Relaxed structures from a DFT study of Re on Si's site in SiO2 (P3221)

They can include metastable forms and reference structures, such as a clean host or a free molecule. Learned potentials proposed many of the starting structures, and made any amorphous part.

A periodic cell (O96ReSi47, charge +2, net moment 1 μB), relaxed in HSE06:
144
Lattice="-12.4556 4.3147 0 -2.4911 -12.9442 0 7.4733 4.3147 10.9336" pbc="T T T"
Si -3.677 -6.33 0.03
Si -11.154 -2.069 0.019
Si -1.211 -2.069 0.001
Si -8.664 2.205 0.021
O -4.736 -10.45 0.677
O -7.24 -6.092 0.738
O -2.242 -6.085 0.713
O -9.741 -1.796 0.731
O -4.746 -1.813 0.71
O -12.228 2.527 0.679
O -7.245 2.489 0.709
O -9.752 -6.83 1.044
O -12.222 -5.886 0.957
O -4.741 -6.801 1.137
O -12.228 -2.575 1.117
O -7.241 -2.522 1.108
O -2.259 -2.522 1.138
O -9.75 1.775 1.125
O -4.735 1.813 1.115
O -2.312 -11.259 1.202
Si -6.167 -6.561 1.85
Si -1.185 -6.585 1.826
Si -3.697 -2.29 1.835
Si -8.648 -2.244 1.831
Si -11.185 2.039 1.811
Si -6.164 2.053 1.827
Si -3.848 -10.901 1.919
Si -11.001 -6.59 1.98
O -1.699 -7.997 2.445
O -11.691 -7.937 2.468
O -6.636 -7.95 2.516
O -4.17 -3.662 2.534
O -9.123 -3.613 2.548
O 0.767 -3.624 2.524
O -6.618 0.692 2.549
O -1.758 0.66 2.565
O -8.51 -1.089 2.947
O 1.392 -1.085 2.898
O -6.054 3.238 2.914
O -3.559 -9.739 2.955
O -1.042 -5.48 2.984
O -6.053 -5.428 2.987
O -3.597 -1.15 2.979
O -10.874 -5.481 3.097
Si -7.6 -8.615 3.626
Si -2.604 -8.613 3.637
Si -10.135 4.315 3.625
Si -9.982 -4.275 3.73
Si -5.107 -4.32 3.673
Si -0.128 -4.335 3.664
Si -2.681 -0.054 3.704
Si -7.572 0.011 3.658
O -8.547 -7.483 4.284
O -3.527 -7.485 4.294
O -8.507 1.129 4.348
O 1.406 1.146 4.281
O -1.084 -3.251 4.376
O -10.983 -3.21 4.388
O -6.031 -3.197 4.369
O -3.588 1.085 4.382
O -1.672 -9.302 4.748
O -9.192 3.646 4.729
O -4.192 -5.003 4.816
O 0.842 -4.997 4.768
O -9.031 -4.938 4.843
O -6.656 -0.679 4.794
O -1.7 -0.722 4.785
O -4.192 3.629 4.754
Si -8.654 2.303 5.439
Si 1.292 2.265 5.448
Si -8.638 -6.377 5.462
Si -3.665 -6.378 5.463
Si 1.315 -6.354 5.489
Si -1.177 -2.08 5.48
Si -6.155 -2.042 5.481
Si -3.696 2.274 5.471
O 0.268 -1.809 6.137
O 2.721 2.502 6.141
O -7.221 2.664 6.09
O -7.199 -6.212 6.157
O -2.246 -6.113 6.169
O -9.712 -1.777 6.197
O -4.727 -1.784 6.193
O -2.264 2.541 6.151
O 0.217 1.785 6.545
O -4.705 -6.93 6.572
O 0.25 -6.822 6.601
O -7.203 -2.499 6.632
O -2.221 -2.513 6.638
O 2.778 -2.483 6.599
O -4.76 1.835 6.602
O -7.239 6.105 6.55
Si -6.203 2.152 7.222
Si -6.141 -6.703 7.254
Si -1.181 -6.568 7.294
Si -8.655 -2.288 7.289
Si -3.655 -2.244 7.298
Si 1.327 -2.249 7.272
Si 3.792 2.044 7.26
Si -1.198 2.06 7.265
O -6.81 0.765 7.817
O 3.334 -7.958 8.008
O -1.67 -7.927 8.001
O -4.161 -3.621 7.999
O 0.857 -3.625 7.97
O -1.713 0.691 7.951
O 3.307 0.683 7.967
O -4.155 4.915 7.999
O -5.996 -5.523 8.368
O -1.056 -5.397 8.4
O 1.426 -1.101 8.4
O -6.088 3.199 8.435
O -1.042 3.197 8.396
O 3.926 3.202 8.377
O 3.93 -5.47 8.467
O -3.563 -1.134 8.473
Si -7.693 0.109 8.95
Si -5.014 -4.475 9.023
Si 2.362 -8.652 9.1
Si -0.091 -4.306 9.083
Si -2.598 0.01 9.106
Si 2.371 0.007 9.091
Si -5.121 4.288 9.132
Si -0.111 4.303 9.105
O -6.103 -3.338 9.747
O 1.43 -7.534 9.794
O -1.014 -3.193 9.799
O -3.549 1.085 9.834
O 1.44 1.105 9.806
O -6.046 5.419 9.806
O -1.072 5.402 9.805
O 3.943 -3.238 9.889
O -6.462 -0.599 9.957
O 0.845 -5.003 10.202
O -1.643 -0.671 10.214
O 3.322 -0.695 10.197
O 0.821 3.625 10.231
O 5.783 3.62 10.236
O -4.173 -5.027 10.255
O -4.204 3.6 10.262
Si 1.283 -6.379 10.9
Re -6.151 -2.031 10.932
Si -1.145 -2.033 10.902
Si 1.304 2.255 10.929

A periodic cell (O96ReSi47, charge +1, net moment 2 μB), relaxed in HSE06:
144
Lattice="-12.4556 4.3147 0 -2.4911 -12.9442 0 7.4733 4.3147 10.9336" pbc="T T T"
Si -8.605 -6.364 0.001
Re -13.63 -6.341 0.003
Si -3.694 -6.325 0.011
Si -11.161 -2.084 0.014
Si -1.206 -2.063 0.005
Si -8.663 2.228 0.005
O -4.731 -10.419 0.693
O -7.19 -6.083 0.705
O -2.244 -6.115 0.68
O -12.025 -5.884 0.748
O -9.745 -1.801 0.724
O -4.751 -1.822 0.705
O -12.232 2.531 0.694
O -7.242 2.495 0.703
O -9.646 -6.863 1.145
O -12.225 -2.571 1.125
O -7.246 -2.517 1.106
O -2.263 -2.519 1.135
O -9.746 1.79 1.113
O -4.733 1.822 1.105
O -4.719 -6.812 1.153
O -2.306 -11.199 1.31
Si -6.153 -6.564 1.845
Si -1.196 -6.599 1.811
Si -3.699 -2.288 1.833
Si -8.656 -2.246 1.829
Si -11.174 2.047 1.813
Si -6.161 2.055 1.817
Si -3.814 -10.874 1.925
Si -11.022 -6.557 1.896
O -11.722 -7.898 2.429
O -1.705 -7.992 2.466
O -6.649 -7.941 2.517
O -4.168 -3.66 2.538
O -9.124 -3.612 2.547
O 0.788 -3.628 2.515
O -6.618 0.687 2.529
O -1.799 0.698 2.568
O -1.053 -5.465 2.949
O -8.512 -1.086 2.941
O 1.409 -1.091 2.911
O -6.046 3.223 2.92
O -3.63 -9.704 2.997
O -6.047 -5.429 2.985
O -3.604 -1.146 2.973
O -10.904 -5.469 3.059
Si -7.593 -8.628 3.632
Si -2.624 -8.612 3.644
Si -0.122 -4.341 3.642
Si -7.568 0.013 3.645
Si -10.115 4.336 3.6
Si -9.996 -4.297 3.71
Si -5.11 -4.316 3.675
Si -2.691 -0.043 3.696
O -8.539 -7.518 4.322
O -3.513 -7.459 4.307
O -8.499 1.134 4.333
O 1.417 1.129 4.308
O -10.96 -3.22 4.407
O -6.041 -3.193 4.358
O -1.061 -3.246 4.36
O -3.617 1.053 4.419
O 0.838 -5.016 4.748
O -4.171 3.611 4.745
O -9.145 3.661 4.688
O -1.691 -9.313 4.753
O -9.035 -4.969 4.812
O -4.2 -4.989 4.827
O -6.646 -0.675 4.777
O -1.692 -0.721 4.759
Si -8.649 2.314 5.42
Si -8.638 -6.386 5.468
Si -3.67 -6.363 5.476
Si 1.321 -6.357 5.495
Si -1.173 -2.073 5.462
Si -6.162 -2.04 5.477
Si -3.704 2.259 5.488
Si 1.286 2.261 5.455
O 0.257 -1.788 6.143
O -7.226 2.645 6.103
O -7.206 -6.201 6.172
O -2.257 -6.088 6.192
O -4.734 -1.797 6.191
O -9.73 -1.747 6.234
O -2.271 2.511 6.176
O 2.709 2.512 6.16
O -4.715 -6.938 6.565
O 0.237 -6.825 6.59
O -7.227 -2.49 6.607
O -2.223 -2.517 6.603
O 2.757 -2.462 6.557
O -4.77 1.845 6.623
O 0.216 1.777 6.557
O -7.246 6.117 6.561
Si -6.219 2.133 7.248
Si -6.141 -6.696 7.265
Si -1.184 -6.56 7.299
Si -8.651 -2.259 7.315
Si -3.652 -2.271 7.286
Si 1.326 -2.235 7.266
Si -1.197 2.041 7.286
Si 3.788 2.059 7.272
O -6.802 0.752 7.856
O -1.675 -7.923 8.001
O 3.331 -7.947 8.003
O -4.117 -3.672 7.952
O 0.85 -3.61 7.964
O -1.69 0.672 7.986
O 3.315 0.698 7.99
O -4.162 4.913 7.995
O -5.977 -5.533 8.378
O -1.037 -5.399 8.41
O 1.444 -1.094 8.4
O -6.108 3.21 8.439
O -1.038 3.192 8.404
O 3.922 3.221 8.384
O 3.963 -5.468 8.501
O -3.547 -1.153 8.451
Si -5.024 -4.435 9.022
Si -7.668 0.114 9.034
Si 2.37 -8.636 9.104
Si -0.081 -4.297 9.089
Si -2.602 -0.019 9.121
Si 2.367 0.022 9.106
Si -5.125 4.285 9.131
Si -0.115 4.309 9.108
O -6.064 -3.307 9.657
O 1.445 -7.519 9.804
O -1.01 -3.195 9.811
O 3.852 -3.154 9.793
O -3.546 1.079 9.825
O 1.415 1.126 9.787
O -6.037 5.421 9.815
O -1.074 5.406 9.805
O -4.153 -5.014 10.235
O 0.862 -4.989 10.202
O -1.666 -0.697 10.248
O -6.57 -0.422 10.166
O 0.821 3.64 10.238
O 5.785 3.62 10.233
O 3.29 -0.645 10.254
O -4.206 3.587 10.253
Si 1.305 -6.36 10.911
Si 1.296 2.263 10.926

A periodic cell (O96ReSi47, net moment 1 μB), relaxed in HSE06:
144
Lattice="-12.4556 4.3147 0 -2.4911 -12.9442 0 7.4733 4.3147 10.9336" pbc="T T T"
Si -3.649 -6.378 0.007
Si -11.156 -2.069 0.004
Si -6.166 -2.061 0
Si -1.207 -2.069 0.001
Si -8.687 2.262 0.003
O -4.708 -10.491 0.718
O -9.737 -1.784 0.713
O -4.756 -1.803 0.734
O -12.231 2.493 0.69
O -7.255 2.535 0.687
O -7.276 -6.087 0.755
O -2.258 -6.056 0.753
O -12.258 -5.656 0.995
O -9.818 -6.764 1.055
O -4.763 -6.817 1.089
O -12.218 -2.518 1.127
O -7.247 -2.523 1.103
O -2.268 -2.513 1.135
O -9.738 1.786 1.129
O -4.747 1.83 1.095
O -2.264 -11.401 1.367
Si -6.173 -6.572 1.824
Si -1.181 -6.577 1.835
Si -3.697 -2.29 1.849
Si -8.658 -2.239 1.821
Si -11.17 2.049 1.819
Si -6.176 2.079 1.797
Si -3.733 -10.958 1.916
Si -11.159 -6.445 1.892
O -11.743 -7.852 2.434
O -6.641 -7.955 2.505
O -1.689 -7.963 2.48
O -4.157 -3.676 2.532
O -9.129 -3.601 2.541
O 0.806 -3.623 2.541
O -6.639 0.71 2.507
O -1.817 0.673 2.623
O -8.513 -1.075 2.93
O 1.397 -1.083 2.907
O -6.061 3.239 2.91
O -3.567 -9.745 2.962
O -1.025 -5.463 2.993
O -6.032 -5.446 2.969
O -3.616 -1.169 3.008
O -10.865 -5.48 3.145
Si -7.603 -8.616 3.618
Si -2.602 -8.635 3.624
Si -7.564 0.02 3.635
Si -10.128 4.36 3.577
Si -9.974 -4.28 3.731
Si -5.096 -4.339 3.668
Si -0.107 -4.326 3.669
Si -2.718 -0.051 3.735
O -8.535 -7.489 4.297
O -3.512 -7.5 4.304
O -6.023 -3.213 4.348
O 1.397 1.112 4.342
O -10.921 -3.18 4.422
O -1.068 -3.231 4.359
O -3.658 1.047 4.441
O -8.484 1.13 4.352
O -1.659 -9.305 4.747
O -6.625 -0.69 4.736
O -4.187 3.62 4.734
O -9.15 3.665 4.651
O -4.193 -5.025 4.817
O 0.847 -4.982 4.793
O -8.985 -4.923 4.831
O -1.754 -0.731 4.831
Si -8.654 2.338 5.408
Si -8.62 -6.364 5.453
Si -3.665 -6.401 5.47
Si 1.338 -6.332 5.521
Si -6.161 -2.052 5.459
Si -1.216 -2.095 5.494
Si -3.721 2.275 5.486
Si 1.295 2.27 5.457
O -7.178 -6.215 6.143
O -2.276 2.535 6.15
O -7.235 2.71 6.084
O -2.259 -6.108 6.198
O -4.741 -1.803 6.184
O 0.212 -1.805 6.174
O 2.721 2.515 6.161
O -9.728 -1.715 6.277
O 2.737 -2.432 6.536
O -7.228 6.14 6.548
O -4.71 -6.985 6.554
O 0.239 -6.825 6.593
O -2.263 -2.598 6.612
O -7.242 -2.504 6.566
O 0.219 1.824 6.57
O -4.782 1.89 6.632
Si -6.249 2.153 7.232
Si -6.136 -6.728 7.251
Si -1.176 -6.556 7.307
Si -8.633 -2.255 7.335
Si -3.685 -2.288 7.303
Si 1.316 -2.229 7.269
Si -1.207 2.08 7.27
Si 3.805 2.065 7.265
O -6.872 0.771 7.756
O 3.321 -7.954 7.987
O -1.661 -7.914 8.022
O -4.2 -3.646 8.003
O 0.867 -3.594 8.001
O -1.696 0.712 7.961
O 3.338 0.697 7.975
O -4.196 4.879 7.954
O -5.975 -5.594 8.373
O -1.017 -5.39 8.411
O -3.518 -1.13 8.412
O 1.436 -1.068 8.38
O -1.063 3.234 8.39
O 3.928 3.215 8.389
O 4.012 -5.486 8.518
O -6.138 3.194 8.459
Si -7.505 0.036 9.037
Si 2.377 -8.635 9.103
Si -5.146 -4.412 9.054
Si -0.066 -4.297 9.118
Si -2.596 0.003 9.095
Si 2.403 0.002 9.092
Si -5.141 4.277 9.118
Si -0.121 4.322 9.114
O -6.284 -3.383 9.604
O 1.443 -7.528 9.807
O -1.013 -3.217 9.848
O -3.524 1.099 9.818
O 1.48 1.1 9.822
O -6.047 5.417 9.805
O -1.066 5.422 9.819
O 4.031 -3.274 9.897
O -6.243 -0.517 9.895
O -4.232 -5.005 10.245
O 0.89 -4.998 10.215
O -1.619 -0.675 10.182
O 3.345 -0.732 10.174
O -4.197 3.6 10.234
O 0.812 3.612 10.224
O 5.784 3.611 10.232
Si 1.334 -6.373 10.927
Re -6.198 -2.094 10.931
Si -1.198 -2.035 10.932

A periodic cell (O96ReSi47, charge +2, net moment 1 μB), relaxed in DD-r2SCAN (41.7% exact exchange):
144
Lattice="-12.2604 4.2471 0 -2.4521 -12.7414 0 7.3562 4.2471 10.7833" pbc="T T T"
Si -3.612 -6.206 0.03
Si -10.97 -2.015 0.02
Si -1.18 -2.015 -0.001
Si -8.519 2.2 0.021
O -4.612 -10.283 0.636
O -11.991 2.487 0.634
O -7.07 -5.989 0.684
O -2.162 -5.998 0.661
O -9.542 -1.768 0.68
O -4.627 -1.781 0.66
O -7.087 2.462 0.661
O -11.969 -5.793 0.905
O -9.535 -6.734 1.087
O -11.991 -2.534 1.145
O -7.081 -2.485 1.134
O -4.615 1.789 1.137
O -2.229 -11.082 1.217
O -4.617 -6.701 1.164
O -2.181 -2.484 1.155
O -9.552 1.749 1.151
Si -6.056 -6.479 1.825
Si -1.158 -6.505 1.802
Si -3.628 -2.274 1.807
Si -8.503 -2.234 1.807
Si -11 1.984 1.788
Si -6.057 2.002 1.801
Si -3.772 -10.755 1.889
Si -10.815 -6.511 1.963
O -6.562 -7.861 2.444
O -1.695 -7.914 2.377
O -11.535 -7.844 2.406
O -9.007 -3.601 2.476
O -4.128 -3.644 2.462
O 0.729 -3.609 2.455
O -6.545 0.641 2.471
O -1.749 0.605 2.49
O -8.407 -1.113 2.946
O 1.34 -1.106 2.898
O -5.987 3.146 2.916
O -3.53 -9.625 2.955
O -5.983 -5.381 2.982
O -1.06 -5.43 2.977
O -3.568 -1.169 2.971
O -10.732 -5.431 3.097
Si -7.51 -8.479 3.579
Si -2.591 -8.478 3.588
Si -5.051 -4.251 3.623
Si -0.16 -4.266 3.614
Si -2.667 -0.051 3.649
Si -7.483 0.011 3.605
Si -10.008 4.25 3.578
Si -9.854 -4.209 3.68
O -8.443 -7.328 4.193
O -3.496 -7.329 4.201
O 1.353 1.167 4.192
O -1.096 -3.157 4.283
O -10.836 -3.121 4.295
O -5.959 -3.109 4.275
O -3.557 1.113 4.276
O -8.401 1.151 4.252
O -1.668 -9.114 4.72
O 0.797 -4.88 4.74
O -9.074 3.632 4.703
O -4.146 3.619 4.727
O -4.142 -4.884 4.783
O -8.91 -4.821 4.811
O -1.7 -0.667 4.757
O -6.571 -0.626 4.758
Si -8.49 -6.255 5.388
Si -3.594 -6.255 5.388
Si 1.305 -6.231 5.417
Si -6.046 -1.985 5.406
Si -1.151 -2.02 5.407
Si -8.511 2.291 5.366
Si -3.629 2.262 5.393
Si 1.28 2.253 5.378
O -7.04 -6.115 6.033
O -2.162 -6.013 6.048
O 0.303 -1.771 6.02
O -2.188 2.498 6.035
O 2.721 2.464 6.026
O -7.069 2.627 5.976
O -9.516 -1.741 6.077
O -4.608 -1.747 6.075
O -4.586 -6.819 6.518
O 2.773 -2.444 6.542
O -4.647 1.801 6.539
O 0.255 1.757 6.498
O -7.08 6.007 6.5
O 0.293 -6.718 6.553
O -7.047 -2.459 6.574
O -2.143 -2.47 6.586
Si -6.097 2.096 7.121
Si -6.033 -6.621 7.153
Si -1.151 -6.488 7.196
Si -8.506 -2.27 7.188
Si -3.588 -2.231 7.201
Si 1.314 -2.233 7.173
Si -1.173 2.003 7.172
Si 3.744 1.99 7.164
O -6.725 0.716 7.67
O -4.12 -3.609 7.847
O 0.816 -3.608 7.822
O -1.713 0.637 7.814
O 3.233 0.63 7.826
O -1.671 -7.846 7.854
O -9.002 -3.623 7.861
O -4.113 4.794 7.851
O -5.934 -5.477 8.291
O -1.066 -5.353 8.326
O 1.38 -1.124 8.325
O -1.06 3.109 8.322
O 3.839 3.113 8.303
O 3.851 -5.417 8.383
O -3.54 -1.16 8.402
O -6.018 3.108 8.353
Si -7.604 0.112 8.82
Si -4.97 -4.404 8.902
Si 2.3 -8.514 8.977
Si -0.117 -4.237 8.96
Si -2.59 0.007 8.987
Si 2.304 0.01 8.971
Si -5.068 4.22 9.005
Si -0.143 4.239 8.983
O 1.385 -7.376 9.626
O -6.035 -3.243 9.578
O -1.026 -3.104 9.63
O 1.384 1.134 9.63
O -5.977 5.372 9.633
O -1.084 5.365 9.635
O 3.836 -3.133 9.699
O -3.53 1.104 9.665
O -6.393 -0.532 9.862
O 0.814 -4.88 10.097
O -1.652 -0.624 10.121
O 3.238 -0.63 10.11
O 0.776 3.614 10.133
O 5.676 3.607 10.131
O -4.14 -4.902 10.151
O -4.162 3.584 10.159
Si 1.279 -6.253 10.753
Re -6.04 -1.971 10.781
Si -1.113 -1.981 10.758
Si 1.292 2.246 10.78

A periodic cell (O96ReSi47, charge +1, net moment 2 μB), relaxed in DD-r2SCAN (41.7% exact exchange):
144
Lattice="-12.2604 4.2471 0 -2.4521 -12.7414 0 7.3562 4.2471 10.7833" pbc="T T T"
Re -13.393 -6.199 0.003
Si -8.456 -6.25 0.006
Si -3.632 -6.201 0.007
Si -10.978 -2.034 0.015
Si -1.173 -2.009 0.002
Si -8.518 2.224 0.007
O -2.171 -6.021 0.628
O -11.992 2.489 0.648
O -4.606 -10.262 0.651
O -7.026 -5.988 0.657
O -11.773 -5.819 0.713
O -9.551 -1.777 0.68
O -4.632 -1.786 0.657
O -7.083 2.469 0.655
O -11.997 -2.536 1.145
O -7.086 -2.48 1.13
O -9.545 1.76 1.14
O -4.613 1.795 1.132
O -9.434 -6.77 1.178
O -4.6 -6.714 1.171
O -2.183 -2.48 1.151
O -2.219 -11.024 1.323
Si -6.043 -6.485 1.82
Si -1.175 -6.517 1.783
Si -3.629 -2.272 1.804
Si -8.51 -2.237 1.806
Si -10.986 1.992 1.79
Si -6.055 2.005 1.792
Si -3.732 -10.734 1.895
Si -10.824 -6.491 1.884
O -6.566 -7.857 2.449
O -1.706 -7.907 2.397
O -11.547 -7.819 2.378
O 0.752 -3.612 2.447
O -9.001 -3.604 2.477
O -4.125 -3.64 2.465
O -6.546 0.639 2.454
O -1.779 0.637 2.494
O -1.073 -5.412 2.937
O -8.407 -1.112 2.941
O 1.36 -1.112 2.909
O -5.979 3.135 2.922
O -3.599 -9.595 2.993
O -5.974 -5.383 2.977
O -3.571 -1.166 2.965
O -10.754 -5.427 3.057
Si -7.502 -8.49 3.585
Si -2.613 -8.48 3.595
Si -0.156 -4.271 3.591
Si -5.052 -4.249 3.622
Si -7.478 0.011 3.595
Si -2.672 -0.041 3.643
Si -9.985 4.267 3.558
Si -9.867 -4.233 3.66
O -8.432 -7.356 4.226
O -3.489 -7.309 4.215
O -8.395 1.149 4.242
O 1.365 1.15 4.218
O -1.078 -3.151 4.261
O -10.823 -3.132 4.3
O -5.968 -3.109 4.265
O -3.583 1.087 4.307
O -1.686 -9.126 4.724
O 0.786 -4.9 4.721
O -1.696 -0.666 4.741
O -6.557 -0.624 4.741
O -9.032 3.642 4.672
O -4.131 3.602 4.725
O -4.146 -4.872 4.789
O -8.92 -4.847 4.789
Si -8.49 -6.262 5.396
Si -3.597 -6.241 5.4
Si 1.307 -6.238 5.415
Si -6.05 -1.986 5.401
Si -1.146 -2.018 5.39
Si -3.635 2.246 5.411
Si 1.277 2.249 5.384
Si -8.505 2.296 5.351
O -7.045 -6.103 6.048
O 0.297 -1.759 6.022
O 2.713 2.475 6.041
O -7.069 2.603 5.987
O -2.168 -5.993 6.064
O -4.612 -1.767 6.07
O -9.53 -1.721 6.097
O -2.194 2.468 6.059
O -4.592 -6.819 6.516
O 0.284 -6.726 6.542
O 2.758 -2.429 6.512
O 0.257 1.751 6.51
O -7.085 6.015 6.512
O -2.141 -2.482 6.556
O -7.067 -2.448 6.552
O -4.654 1.803 6.562
Si -6.108 2.074 7.147
Si -6.032 -6.609 7.168
Si -1.151 -6.485 7.199
Si -3.583 -2.263 7.189
Si -8.506 -2.241 7.207
Si 1.314 -2.222 7.17
Si -1.17 1.986 7.192
Si 3.741 2.004 7.175
O -6.716 0.703 7.714
O -4.075 -3.661 7.807
O 0.812 -3.594 7.821
O 3.238 0.645 7.846
O -1.675 -7.844 7.852
O -9.007 -3.607 7.856
O -1.686 0.619 7.85
O -4.115 4.796 7.85
O -5.918 -5.48 8.304
O -1.044 -5.359 8.334
O 1.39 -1.113 8.322
O -1.057 3.106 8.33
O 3.838 3.13 8.309
O 3.862 -5.404 8.402
O -3.521 -1.179 8.376
O -6.033 3.12 8.353
Si -4.983 -4.359 8.904
Si -7.593 0.121 8.898
Si 2.309 -8.499 8.979
Si -0.106 -4.234 8.967
Si -2.589 -0.026 9.002
Si 2.297 0.025 8.983
Si -5.068 4.217 9.003
Si -0.146 4.245 8.984
O -5.996 -3.205 9.489
O 1.396 -7.365 9.638
O -1.023 -3.114 9.644
O 3.747 -3.051 9.608
O 1.364 1.154 9.615
O -5.967 5.372 9.642
O -1.084 5.371 9.633
O -3.523 1.089 9.66
O -4.125 -4.888 10.135
O 0.831 -4.871 10.1
O -1.666 -0.655 10.15
O -6.528 -0.371 10.057
O -4.16 3.567 10.147
O 0.777 3.628 10.137
O 5.681 3.605 10.125
O 3.206 -0.588 10.155
Si 1.301 -6.24 10.766
Si 1.285 2.254 10.777

A periodic cell (O96ReSi47, net moment 1 μB), relaxed in DD-r2SCAN (41.7% exact exchange):
144
Lattice="-12.2604 4.2471 0 -2.4521 -12.7414 0 7.3562 4.2471 10.7833" pbc="T T T"
Si -3.587 -6.251 0.008
Si -8.514 -6.232 0.002
Si -10.975 -2.024 0.007
Si -6.064 -2.007 0.001
Si -1.178 -2.023 -0.001
Si -8.543 2.251 -0.001
O -11.996 2.447 0.641
O -7.101 2.502 0.638
O -4.592 -10.322 0.681
O -7.095 -5.988 0.693
O -2.172 -5.972 0.695
O -9.542 -1.762 0.665
O -4.637 -1.782 0.682
O -11.985 -5.57 0.943
O -9.587 -6.678 1.104
O -4.632 -6.72 1.126
O -7.089 -2.488 1.13
O -9.542 1.758 1.15
O -4.632 1.802 1.118
O -11.98 -2.491 1.158
O -2.189 -2.485 1.154
O -2.194 -11.219 1.375
Si -6.061 -6.495 1.801
Si -1.154 -6.505 1.81
Si -3.63 -2.284 1.82
Si -8.515 -2.233 1.799
Si -10.986 1.992 1.794
Si -6.074 2.024 1.77
Si -3.667 -10.815 1.893
Si -10.952 -6.371 1.878
O -6.572 -7.872 2.43
O -1.697 -7.886 2.41
O -11.58 -7.764 2.365
O -6.567 0.654 2.426
O -4.116 -3.667 2.461
O -9.011 -3.594 2.472
O 0.77 -3.61 2.473
O -1.812 0.606 2.537
O -8.412 -1.104 2.931
O 1.347 -1.102 2.9
O -5.997 3.143 2.911
O -3.545 -9.64 2.971
O -5.967 -5.405 2.97
O -1.041 -5.42 2.984
O -3.59 -1.198 2.998
O -10.715 -5.44 3.153
Si -10.001 4.296 3.525
Si -7.515 -8.484 3.569
Si -2.598 -8.504 3.579
Si -5.044 -4.277 3.619
Si -0.138 -4.264 3.618
Si -7.475 0.016 3.581
Si -9.842 -4.219 3.687
Si -2.706 -0.057 3.677
O -8.428 -7.337 4.207
O -3.493 -7.347 4.211
O 1.343 1.14 4.244
O -10.777 -3.099 4.329
O -5.953 -3.129 4.254
O -1.081 -3.147 4.264
O -3.624 1.071 4.33
O -8.377 1.151 4.253
O -9.036 3.653 4.624
O -1.665 -9.116 4.726
O -6.538 -0.639 4.7
O -4.142 3.605 4.704
O -4.148 -4.91 4.788
O 0.802 -4.872 4.763
O -8.859 -4.808 4.803
O -1.753 -0.684 4.796
Si -8.509 2.326 5.331
Si -3.597 -6.282 5.397
Si -8.472 -6.247 5.382
Si 1.328 -6.215 5.449
Si -6.048 -1.997 5.383
Si -1.186 -2.041 5.416
Si -3.654 2.257 5.406
Si 1.28 2.256 5.387
O -7.02 -6.129 6.025
O 0.253 -1.769 6.049
O -2.204 2.488 6.036
O 2.715 2.477 6.047
O -7.08 2.677 5.964
O -2.175 -6.016 6.072
O -4.617 -1.772 6.063
O -9.528 -1.687 6.153
O -4.588 -6.876 6.509
O 0.284 -6.725 6.548
O -7.078 -2.464 6.514
O 2.738 -2.394 6.481
O 0.253 1.785 6.52
O -7.074 6.038 6.497
O -2.179 -2.557 6.561
O -4.672 1.846 6.565
Si -6.143 2.096 7.124
Si -6.029 -6.653 7.157
Si -1.148 -6.482 7.209
Si -3.615 -2.283 7.203
Si -8.483 -2.239 7.236
Si 1.306 -2.218 7.167
Si -1.184 2.014 7.176
Si 3.753 2.009 7.17
O -6.794 0.724 7.598
O -9.011 -3.616 7.848
O -4.158 -3.647 7.84
O 0.825 -3.586 7.844
O -1.7 0.646 7.818
O 3.258 0.643 7.835
O -4.15 4.753 7.815
O -1.665 -7.839 7.873
O -5.921 -5.551 8.301
O -1.03 -5.352 8.337
O -3.496 -1.17 8.348
O 1.389 -1.101 8.309
O -1.078 3.132 8.318
O 3.843 3.126 8.312
O 3.924 -5.428 8.433
O -6.066 3.1 8.369
Si -5.098 -4.348 8.923
Si -7.429 0.054 8.899
Si 2.316 -8.5 8.981
Si -0.092 -4.233 8.989
Si -2.591 -0.008 8.977
Si 2.33 0.004 8.973
Si -5.089 4.202 8.994
Si -0.153 4.249 8.991
O -6.201 -3.289 9.434
O 1.398 -7.371 9.641
O -3.505 1.115 9.645
O 1.413 1.127 9.641
O -5.983 5.363 9.631
O -1.082 5.375 9.646
O 3.91 -3.16 9.695
O -1.021 -3.126 9.671
O -6.189 -0.439 9.794
O -4.195 -4.887 10.132
O 0.857 -4.878 10.108
O 3.255 -0.661 10.096
O -1.628 -0.627 10.093
O -4.163 3.576 10.136
O 0.77 3.6 10.127
O 5.673 3.591 10.129
Si 1.325 -6.25 10.78
Re -6.085 -2.033 10.78
